Relaxed surfaces of RhCuAl2 (Fm-3m)

Miller indices refer to the conventional cell with roughly a = 6.0 Å. A slab's termination, or an adsorbate's site, needn't be the most stable one. Unless it was free, the lattice is the bulk crystal's, which may come from another functional.

A (110) slab (10 Al, 5 Cu and 5 Rh atoms), relaxed in r2SCAN:
20
Lattice="4.2059 0 0 0 5.948 0 0 0 22.7517" pbc="T T F"
Al 2.103 1.461 7.123
Al 2.103 4.487 7.123
Cu 0 2.974 7.226
Rh 0 0 7.271
Cu 2.103 0 9.296
Al 0 1.478 9.252
Rh 2.103 2.974 9.322
Al 0 4.47 9.252
Rh 0 0 11.376
Al 2.103 1.487 11.376
Cu 0 2.974 11.376
Al 2.103 4.461 11.376
Rh 2.103 2.974 13.429
Cu 2.103 0 13.456
Al 0 1.478 13.5
Al 0 4.47 13.5
Rh 0 0 15.481
Cu 0 2.974 15.526
Al 2.103 1.461 15.628
Al 2.103 4.487 15.628

A (110) slab with O added as an adsorbate (20 Al, 10 Cu, 1 O and 10 Rh atoms), relaxed in r2SCAN with the first 24 atoms held:
41
Lattice="4.2059 5.948 0 -4.2059 5.948 0 0 0 22.7517" pbc="T T F"
Al -2.103 4.487 5.873
Al 2.103 4.487 5.873
Al -2.103 7.409 5.873
Al 2.103 7.409 5.873
Rh 0 0 6.021
Cu 0 2.974 5.976
Rh 0 5.948 6.021
Cu 0 8.922 5.976
Al 0 1.478 8.002
Al 0 4.47 8.002
Cu -2.103 5.948 8.046
Cu 2.103 5.948 8.046
Al 0 7.426 8.002
Al 0 10.418 8.002
Rh -2.103 2.974 8.072
Rh 2.103 2.974 8.072
Rh 0 0 10.126
Cu 0 2.974 10.126
Al -2.103 4.461 10.126
Al 2.103 4.461 10.126
Rh 0 5.948 10.126
Al -2.103 7.435 10.126
Al 2.103 7.435 10.126
Cu 0 8.922 10.126
Rh 2.045 2.974 12.207
Cu -2.098 5.925 12.229
Cu 2.108 5.971 12.229
Al -0.018 7.444 12.211
Rh 2.08 8.922 12.173
Al -0.018 10.4 12.211
Al -0.012 1.476 12.257
Al -0.012 4.472 12.257
Rh -4.153 5.875 14.19
Rh 0.053 6.021 14.19
Cu -0.084 8.922 14.222
Cu 0.189 2.974 14.334
Al 2.145 4.541 14.43
Al -2.061 7.355 14.43
Al -2.041 4.48 14.506
Al 2.165 7.416 14.506
O -1.619 2.974 15.362

A (110) slab with O added as an adsorbate (20 Al, 10 Cu, 1 O and 10 Rh atoms), relaxed in r2SCAN with the first 24 atoms held:
41
Lattice="4.2059 5.948 0 -4.2059 5.948 0 0 0 22.7517" pbc="T T F"
Al -2.103 4.487 5.873
Al 2.103 4.487 5.873
Al -2.103 7.409 5.873
Al 2.103 7.409 5.873
Rh 0 0 6.021
Cu 0 2.974 5.976
Rh 0 5.948 6.021
Cu 0 8.922 5.976
Al 0 1.478 8.002
Al 0 4.47 8.002
Cu -2.103 5.948 8.046
Cu 2.103 5.948 8.046
Al 0 7.426 8.002
Al 0 10.418 8.002
Rh -2.103 2.974 8.072
Rh 2.103 2.974 8.072
Rh 0 0 10.126
Cu 0 2.974 10.126
Al -2.103 4.461 10.126
Al 2.103 4.461 10.126
Rh 0 5.948 10.126
Al -2.103 7.435 10.126
Al 2.103 7.435 10.126
Cu 0 8.922 10.126
Al 0.002 1.491 12.242
Rh -2.103 2.974 12.165
Rh 2.103 2.974 12.162
Al 0.002 4.457 12.242
Cu -2.103 5.935 12.231
Cu 2.103 5.961 12.231
Al -0.002 7.439 12.242
Al -0.002 10.405 12.242
Rh 0 0 14.193
Rh 0 5.948 14.193
Cu 0.099 2.974 14.294
Cu -0.099 8.922 14.294
Al 2.103 4.506 14.438
Al -2.103 7.39 14.438
Al -2.103 4.53 14.513
Al 2.103 7.366 14.513
O -2.103 2.974 15.346

A (110) slab with O2H added as an adsorbate (20 Al, 10 Cu, 1 H, 2 O and 10 Rh atoms), relaxed in r2SCAN with the first 24 atoms held:
43
Lattice="4.2059 5.948 0 -4.2059 5.948 0 0 0 22.7517" pbc="T T F"
Al -2.103 4.487 5.873
Al 2.103 4.487 5.873
Al -2.103 7.409 5.873
Al 2.103 7.409 5.873
Rh 0 0 6.021
Cu 0 2.974 5.976
Rh 0 5.948 6.021
Cu 0 8.922 5.976
Al 0 1.478 8.002
Al 0 4.47 8.002
Cu -2.103 5.948 8.046
Cu 2.103 5.948 8.046
Al 0 7.426 8.002
Al 0 10.418 8.002
Rh -2.103 2.974 8.072
Rh 2.103 2.974 8.072
Rh 0 0 10.126
Cu 0 2.974 10.126
Al -2.103 4.461 10.126
Al 2.103 4.461 10.126
Rh 0 5.948 10.126
Al -2.103 7.435 10.126
Al 2.103 7.435 10.126
Cu 0 8.922 10.126
Rh 2.085 8.922 12.149
Al -0.006 1.47 12.211
Al -0.006 4.478 12.212
Cu -2.104 5.928 12.248
Cu 2.101 5.968 12.248
Al -0.029 7.432 12.182
Al -0.03 10.411 12.182
Rh 2.053 2.974 12.398
Cu 0.067 8.922 14.108
Cu -0.011 2.973 14.181
Rh -4.164 5.893 14.179
Rh 0.041 6.003 14.18
Al 2.138 4.503 14.556
Al -2.05 4.568 14.597
Al 2.156 7.327 14.597
Al -2.068 7.393 14.556
O -1.729 2.973 15.353
O 2.097 2.974 15.738
H -2.064 8.922 16.701
